Relaxed structures from a DFT study of CCHCHCHC adsorbed on Ru(10-11)

They can include metastable forms and reference structures, such as a clean host or a free molecule. Learned potentials proposed many of the starting structures, and made any amorphous part.

A slab (C5H3Ru56), relaxed in rev-vdW-DF2 with the first 28 atoms held:
64
Lattice="9.7555 0 0 -4.8777 9.4871 0 0 0 25" pbc="T T F"
Ru 3.493 0 6
Ru 8.371 1.355 6
Ru 3.493 2.711 6
Ru -1.385 4.066 6
Ru 3.493 5.421 6
Ru -1.385 6.777 6
Ru 3.493 8.132 6
Ru 0.866 0 6.343
Ru 5.743 1.355 6.343
Ru 0.866 2.711 6.343
Ru 5.744 4.066 6.343
Ru 0.866 5.421 6.343
Ru 5.744 6.777 6.343
Ru 0.866 8.132 6.343
Ru 7.241 0 8.058
Ru 2.363 1.355 8.058
Ru 7.241 2.711 8.058
Ru 2.363 4.066 8.058
Ru -2.515 5.421 8.058
Ru 2.363 6.777 8.058
Ru -2.515 8.132 8.058
Ru 4.614 0 8.401
Ru -0.264 1.355 8.401
Ru 4.614 2.711 8.401
Ru -0.264 4.066 8.401
Ru 4.614 5.421 8.401
Ru -0.264 6.777 8.401
Ru 4.614 8.132 8.401
Ru 6.097 1.357 10.149
Ru 6.096 4.077 10.137
Ru 1.229 5.418 10.149
Ru 6.092 6.776 10.13
Ru 1.245 8.161 10.149
Ru 1.208 -0.001 10.155
Ru 1.222 2.72 10.158
Ru 8.366 0.035 10.453
Ru 3.46 1.358 10.488
Ru -1.397 2.722 10.505
Ru 3.466 4.044 10.46
Ru -1.384 5.406 10.468
Ru 3.462 6.785 10.483
Ru -1.408 8.126 10.472
Ru 4.982 0.04 12.14
Ru 0.128 1.33 12.143
Ru 5.009 2.724 12.133
Ru 4.987 5.422 12.128
Ru 4.99 8.126 12.143
Ru 0.125 6.787 12.194
Ru 0.13 4.033 12.293
Ru 7.205 1.35 12.422
Ru 2.378 2.661 12.435
Ru 7.195 4.053 12.424
Ru -2.543 9.468 12.418
Ru 2.438 5.394 12.497
Ru -2.537 6.805 12.467
Ru 2.336 8.173 12.522
C -1.14 5.526 13.301
C 1.444 6.83 13.697
C -0.637 4.664 14.328
C 1.684 5.726 14.555
C 0.741 4.629 14.685
H -1.306 3.978 14.866
H 1.051 3.807 15.337
H 2.515 5.738 15.269

A slab (C5H3Ru56), relaxed in rev-vdW-DF2 with the first 28 atoms held:
64
Lattice="9.7555 0 0 -4.8777 9.4871 0 0 0 25" pbc="T T F"
Ru 3.493 0 6
Ru 8.371 1.355 6
Ru 3.493 2.711 6
Ru -1.385 4.066 6
Ru 3.493 5.421 6
Ru -1.385 6.777 6
Ru 3.493 8.132 6
Ru 0.866 0 6.343
Ru 5.743 1.355 6.343
Ru 0.866 2.711 6.343
Ru 5.744 4.066 6.343
Ru 0.866 5.421 6.343
Ru 5.744 6.777 6.343
Ru 0.866 8.132 6.343
Ru 7.241 0 8.058
Ru 2.363 1.355 8.058
Ru 7.241 2.711 8.058
Ru 2.363 4.066 8.058
Ru -2.515 5.421 8.058
Ru 2.363 6.777 8.058
Ru -2.515 8.132 8.058
Ru 4.614 0 8.401
Ru -0.264 1.355 8.401
Ru 4.614 2.711 8.401
Ru -0.264 4.066 8.401
Ru 4.614 5.421 8.401
Ru -0.264 6.777 8.401
Ru 4.614 8.132 8.401
Ru 1.216 2.718 10.15
Ru 1.245 5.405 10.145
Ru 6.091 6.782 10.13
Ru -3.661 9.486 10.136
Ru 6.096 1.356 10.16
Ru 6.091 4.08 10.154
Ru 1.229 8.144 10.153
Ru 8.343 0.029 10.461
Ru 3.481 1.352 10.51
Ru 8.333 2.716 10.489
Ru 3.491 4.038 10.455
Ru -1.405 5.437 10.472
Ru 3.464 6.775 10.483
Ru -1.388 8.151 10.463
Ru 0.129 1.352 12.134
Ru 4.999 2.749 12.146
Ru 0.112 4.039 12.132
Ru 4.992 5.435 12.143
Ru 4.994 8.136 12.128
Ru 0.126 6.783 12.197
Ru 5 0.045 12.287
Ru 2.315 0.021 12.422
Ru 7.25 1.416 12.432
Ru 2.327 2.722 12.424
Ru 7.217 4.091 12.42
Ru 2.335 5.393 12.522
Ru -2.535 6.761 12.474
Ru 2.438 8.171 12.498
C -1.134 8.042 13.306
C 1.449 6.737 13.695
C -0.624 8.901 14.334
C 1.691 7.832 14.565
C 0.749 8.924 14.707
H 3.588 0.103 14.87
H 2.527 7.815 15.273
H 5.935 0.254 15.366

A slab (C5H3Ru56), relaxed in rev-vdW-DF2 with the first 28 atoms held:
64
Lattice="9.7555 0 0 -4.8777 9.4871 0 0 0 25" pbc="T T F"
Ru 3.493 0 6
Ru 8.371 1.355 6
Ru 3.493 2.711 6
Ru -1.385 4.066 6
Ru 3.493 5.421 6
Ru -1.385 6.777 6
Ru 3.493 8.132 6
Ru 0.866 0 6.343
Ru 5.743 1.355 6.343
Ru 0.866 2.711 6.343
Ru 5.744 4.066 6.343
Ru 0.866 5.421 6.343
Ru 5.744 6.777 6.343
Ru 0.866 8.132 6.343
Ru 7.241 0 8.058
Ru 2.363 1.355 8.058
Ru 7.241 2.711 8.058
Ru 2.363 4.066 8.058
Ru -2.515 5.421 8.058
Ru 2.363 6.777 8.058
Ru -2.515 8.132 8.058
Ru 4.614 0 8.401
Ru -0.264 1.355 8.401
Ru 4.614 2.711 8.401
Ru -0.264 4.066 8.401
Ru 4.614 5.421 8.401
Ru -0.264 6.777 8.401
Ru 4.614 8.132 8.401
Ru 6.093 1.363 10.142
Ru 1.235 2.707 10.134
Ru 6.099 4.069 10.14
Ru 1.232 5.433 10.132
Ru 6.095 6.777 10.141
Ru 1.232 8.149 10.117
Ru -3.644 9.482 10.115
Ru 8.357 0.03 10.495
Ru 3.469 1.345 10.473
Ru 8.338 2.715 10.478
Ru 3.483 4.074 10.473
Ru -1.416 5.422 10.48
Ru 3.471 6.799 10.472
Ru -1.399 8.113 10.496
Ru 4.994 0.005 12.137
Ru 4.966 2.709 12.138
Ru 4.965 5.431 12.138
Ru 4.991 8.138 12.138
Ru 0.146 1.376 12.211
Ru 0.143 6.772 12.211
Ru 0.101 4.074 12.269
Ru 2.326 0.01 12.413
Ru 2.386 2.728 12.432
Ru 2.384 5.42 12.431
Ru 2.33 8.132 12.417
Ru 7.205 1.311 12.458
Ru -2.549 6.831 12.456
Ru 7.17 4.068 12.599
C -0.901 2.65 13.372
C -0.906 5.497 13.373
C 7.915 2.805 14.425
C -1.844 5.34 14.425
C 7.393 4.071 14.85
H 7.516 1.918 14.947
H -2.247 6.225 14.947
H 6.589 4.07 15.588

A slab (C5H3Ru56), relaxed in rev-vdW-DF2 with the first 28 atoms held:
64
Lattice="9.7555 0 0 -4.8777 9.4871 0 0 0 25" pbc="T T F"
Ru 3.493 0 6
Ru 8.371 1.355 6
Ru 3.493 2.711 6
Ru -1.385 4.066 6
Ru 3.493 5.421 6
Ru -1.385 6.777 6
Ru 3.493 8.132 6
Ru 0.866 0 6.343
Ru 5.743 1.355 6.343
Ru 0.866 2.711 6.343
Ru 5.744 4.066 6.343
Ru 0.866 5.421 6.343
Ru 5.744 6.777 6.343
Ru 0.866 8.132 6.343
Ru 7.241 0 8.058
Ru 2.363 1.355 8.058
Ru 7.241 2.711 8.058
Ru 2.363 4.066 8.058
Ru -2.515 5.421 8.058
Ru 2.363 6.777 8.058
Ru -2.515 8.132 8.058
Ru 4.614 0 8.401
Ru -0.264 1.355 8.401
Ru 4.614 2.711 8.401
Ru -0.264 4.066 8.401
Ru 4.614 5.421 8.401
Ru -0.264 6.777 8.401
Ru 4.614 8.132 8.401
Ru 6.094 1.365 10.149
Ru 1.241 2.712 10.137
Ru 6.106 4.06 10.14
Ru 6.091 6.774 10.139
Ru 1.223 8.143 10.137
Ru -3.65 9.484 10.121
Ru 1.227 5.425 10.155
Ru 8.349 0.018 10.491
Ru 3.472 1.346 10.476
Ru -1.401 2.723 10.469
Ru 3.479 4.078 10.474
Ru -1.41 5.415 10.475
Ru 3.468 6.795 10.48
Ru -1.404 8.117 10.49
Ru 4.993 0.014 12.147
Ru 4.99 2.721 12.13
Ru 4.986 5.418 12.13
Ru 4.984 8.134 12.141
Ru 0.127 1.373 12.188
Ru 0.13 4.074 12.236
Ru 0.131 6.76 12.221
Ru 2.307 0.018 12.409
Ru 2.378 2.723 12.428
Ru 2.376 5.423 12.439
Ru -2.528 6.842 12.435
Ru 2.316 8.132 12.428
Ru 7.229 1.325 12.483
Ru 7.266 4.083 12.535
C -1.152 5.512 13.345
C -1.117 2.587 13.357
C -1.761 5.072 14.574
C -0.885 2.79 14.77
H -2.412 5.789 15.091
H -0.407 2 15.358
C -1.308 3.952 15.361
H -1.319 4.048 16.451
